Relaxed structures: R-3m Sb2Te2Se(0001) on Cmc21 ZrGeTe4(010)

6 cells of Sb2Te2Se(0001) on 2 of ZrGeTe4(010), with [1-210] along [100]; the film is strained by +1.7% and −4.9% in the plane and +2.1% along its normal. The learned potential PET-MAD placed the film on the substrate, for up to three pairs of terminations. DFT then relaxed up to 6 Å on each side of the interface, with the rest of the substrate held and the rest of the film rigid, and the same atoms of each slab alone.

The interface (12 Ge, 36 Sb, 18 Se, 84 Te and 12 Zr atoms), relaxed in r2SCAN+rVV10:
162
Lattice="3.9951 0 0 0 22.1823 0 0 0 69.12" pbc="T T F"
Te 0.006 10.726 7.378
Te 0.006 21.817 7.378
Te 0.002 2.08 8.615
Te 0.002 13.171 8.615
Te 1.993 8.044 8.972
Te 1.993 19.135 8.972
Zr 1.999 0.023 9.498
Zr 1.999 11.114 9.498
Te 1.996 4.697 10.618
Te 1.996 15.788 10.618
Ge 3.994 7.691 10.733
Ge 3.994 18.782 10.733
Ge 1.997 2.131 11.417
Ge 1.997 13.222 11.417
Te 0.003 10.258 11.536
Te 0.003 21.349 11.536
Zr 0 5.552 12.643
Zr 0 16.643 12.643
Te 0 2.52 13.161
Te 0 13.611 13.161
Te 1.998 7.613 13.494
Te 1.998 18.704 13.494
Te 1.998 5.219 14.827
Te 1.998 16.31 14.827
Te 1.998 10.764 15.42
Te 1.998 21.855 15.42
Te 1.998 2.068 16.753
Te 1.998 13.159 16.753
Te 0 8.065 17.085
Te 0 19.157 17.085
Zr 0 0.006 17.603
Zr 0 11.097 17.603
Te 0 4.695 18.737
Te 0 15.787 18.737
Ge 1.998 7.665 18.836
Ge 1.998 18.756 18.836
Ge 0 2.119 19.538
Ge 0 13.21 19.538
Te 1.998 10.241 19.637
Te 1.998 21.332 19.637
Zr 1.998 5.552 20.771
Zr 1.998 16.643 20.771
Te 1.998 2.52 21.289
Te 1.998 13.611 21.289
Te 0 7.613 21.621
Te 0 18.704 21.621
Te 0 5.219 22.954
Te 0 16.31 22.954
Te 0 10.764 23.547
Te 0 21.855 23.547
Te 0 2.068 24.88
Te 0 13.159 24.88
Te 1.998 8.065 25.213
Te 1.998 19.157 25.213
Zr 1.998 0 25.724
Zr 1.998 11.1 25.742
Te 1.996 4.669 26.793
Te 1.997 15.781 26.849
Ge 0 7.682 26.962
Ge 0 18.777 26.961
Ge 1.996 2.111 27.639
Ge 1.997 13.22 27.694
Te 0 10.242 27.776
Te 0 21.341 27.76
Zr 3.994 5.533 28.824
Zr 0 16.674 28.866
Te 3.994 2.477 29.404
Te 3.994 13.613 29.46
Te 1.997 18.759 29.733
Te 1.996 7.569 29.774
Te 1.996 5.082 30.927
Te 1.998 16.348 31.021
Te 0.005 3.273 33.883
Te 0.006 10.655 33.895
Te 2.003 14.298 33.896
Te 0.005 18.096 33.879
Te 2.003 21.76 33.861
Te 2.003 7.029 33.963
Sb 0.006 0.857 35.632
Sb 0.006 15.659 35.637
Sb 2.003 19.365 35.635
Sb 2.003 4.565 35.652
Sb 0.006 8.292 35.709
Sb 2.004 11.939 35.656
Se 2.003 16.937 37.44
Se 2.003 2.15 37.465
Se 0.005 5.847 37.475
Se 2.003 9.567 37.512
Se 0.006 13.26 37.468
Se 0.005 20.659 37.474
Sb 0.008 3.483 39.29
Sb 2.006 7.18 39.29
Sb 0.008 10.877 39.29
Sb 2.006 14.574 39.29
Sb 0.008 18.271 39.29
Sb 2.006 21.968 39.29
Te 0.005 1.052 41.053
Te 2.003 4.749 41.053
Te 0.005 8.447 41.053
Te 2.003 12.144 41.053
Te 0.005 15.841 41.053
Te 2.003 19.538 41.053
Te 2.007 2.16 44.25
Te 0.009 5.857 44.25
Te 2.007 9.554 44.25
Te 0.009 13.251 44.25
Te 2.007 16.948 44.25
Te 0.009 20.645 44.25
Sb 0.011 3.421 46.012
Sb 2.008 7.118 46.012
Sb 0.011 10.815 46.012
Sb 2.008 14.512 46.012
Sb 0.011 18.209 46.012
Sb 2.008 21.906 46.012
Se 0.009 0.989 47.828
Se 2.007 4.686 47.828
Se 0.009 8.383 47.828
Se 2.007 12.08 47.828
Se 0.009 15.777 47.828
Se 2.007 19.474 47.828
Sb 2.006 2.25 49.64
Sb 0.008 5.947 49.64
Sb 2.006 9.645 49.64
Sb 0.008 13.342 49.64
Sb 2.006 17.039 49.64
Sb 0.008 20.736 49.64
Te 0.005 3.517 51.402
Te 2.003 7.214 51.402
Te 0.005 10.911 51.402
Te 2.003 14.608 51.402
Te 0.005 18.305 51.402
Te 2.003 22.002 51.402
Te 0.009 0.927 54.6
Te 2.007 4.624 54.6
Te 0.009 8.321 54.6
Te 2.007 12.018 54.6
Te 0.009 15.715 54.6
Te 2.007 19.413 54.6
Sb 2.008 2.189 56.361
Sb 0.011 5.886 56.361
Sb 2.008 9.583 56.361
Sb 0.011 13.28 56.361
Sb 2.008 16.977 56.361
Sb 0.011 20.674 56.361
Se 0.012 3.523 58.178
Se 2.01 7.221 58.178
Se 0.012 10.918 58.178
Se 2.01 14.615 58.178
Se 0.012 18.312 58.178
Se 2.01 22.009 58.178
Sb 0.013 1.133 59.996
Sb 2.011 4.83 59.996
Sb 0.013 8.527 59.996
Sb 2.011 12.224 59.996
Sb 0.013 15.921 59.996
Sb 2.011 19.618 59.996
Te 2.012 2.418 61.746
Te 0.014 6.115 61.746
Te 2.012 9.812 61.746
Te 0.014 13.51 61.746
Te 2.012 17.207 61.746
Te 0.014 20.904 61.746

The strained slab of R-3m Sb2Te2Se(0001) alone (36 Sb, 18 Se and 36 Te atoms), relaxed in r2SCAN+rVV10:
90
Lattice="3.9951 0 0 0 22.1823 0 0 0 40.96" pbc="T T F"
Te 0.005 3.28 6.554
Te 2.003 6.973 6.556
Te 0.007 10.674 6.556
Te 2.004 14.369 6.555
Te 0.006 18.066 6.554
Te 2.004 21.765 6.553
Sb 0.005 0.864 8.303
Sb 2.002 4.559 8.305
Sb 0.004 8.259 8.304
Sb 2.003 11.954 8.306
Sb 0.005 15.65 8.305
Sb 2.002 19.35 8.303
Se 2.002 2.164 10.13
Se 0.004 5.864 10.129
Se 2.001 9.561 10.131
Se 0.004 13.258 10.131
Se 2.002 16.956 10.129
Se 0.004 20.651 10.13
Sb 0.002 3.485 11.951
Sb 2 7.182 11.951
Sb 0.002 10.879 11.951
Sb 2 14.576 11.951
Sb 0.002 18.273 11.951
Sb 2 21.97 11.951
Te 3.994 1.055 13.713
Te 1.997 4.752 13.713
Te 3.994 8.449 13.713
Te 1.997 12.146 13.713
Te 3.994 15.843 13.713
Te 1.997 19.54 13.713
Te 2.001 2.162 16.91
Te 0.004 5.859 16.91
Te 2.001 9.556 16.91
Te 0.004 13.253 16.91
Te 2.001 16.95 16.91
Te 0.004 20.647 16.91
Sb 0.005 3.423 18.672
Sb 2.002 7.12 18.672
Sb 0.005 10.817 18.672
Sb 2.002 14.514 18.672
Sb 0.005 18.211 18.672
Sb 2.002 21.909 18.672
Se 0.004 0.991 20.488
Se 2.001 4.688 20.488
Se 0.004 8.385 20.488
Se 2.001 12.082 20.488
Se 0.004 15.779 20.488
Se 2.001 19.476 20.488
Sb 2 2.253 22.3
Sb 0.002 5.95 22.3
Sb 2 9.647 22.3
Sb 0.002 13.344 22.3
Sb 2 17.041 22.3
Sb 0.002 20.738 22.3
Te 3.994 3.519 24.063
Te 1.997 7.216 24.063
Te 3.994 10.913 24.063
Te 1.997 14.611 24.063
Te 3.994 18.308 24.063
Te 1.997 22.005 24.063
Te 0.004 0.929 27.26
Te 2.001 4.627 27.26
Te 0.004 8.323 27.26
Te 2.001 12.021 27.26
Te 0.004 15.718 27.26
Te 2.001 19.415 27.26
Sb 2.002 2.191 29.022
Sb 0.005 5.888 29.022
Sb 2.002 9.585 29.022
Sb 0.005 13.282 29.022
Sb 2.002 16.979 29.022
Sb 0.005 20.676 29.022
Se 0.006 3.526 30.838
Se 2.004 7.223 30.838
Se 0.006 10.92 30.838
Se 2.004 14.617 30.838
Se 0.006 18.314 30.838
Se 2.004 22.011 30.838
Sb 0.008 1.135 32.657
Sb 2.005 4.832 32.657
Sb 0.008 8.53 32.657
Sb 2.005 12.227 32.657
Sb 0.008 15.924 32.657
Sb 2.005 19.621 32.657
Te 2.006 2.421 34.407
Te 0.009 6.118 34.407
Te 2.006 9.815 34.407
Te 0.009 13.512 34.407
Te 2.006 17.209 34.407
Te 0.009 20.906 34.407
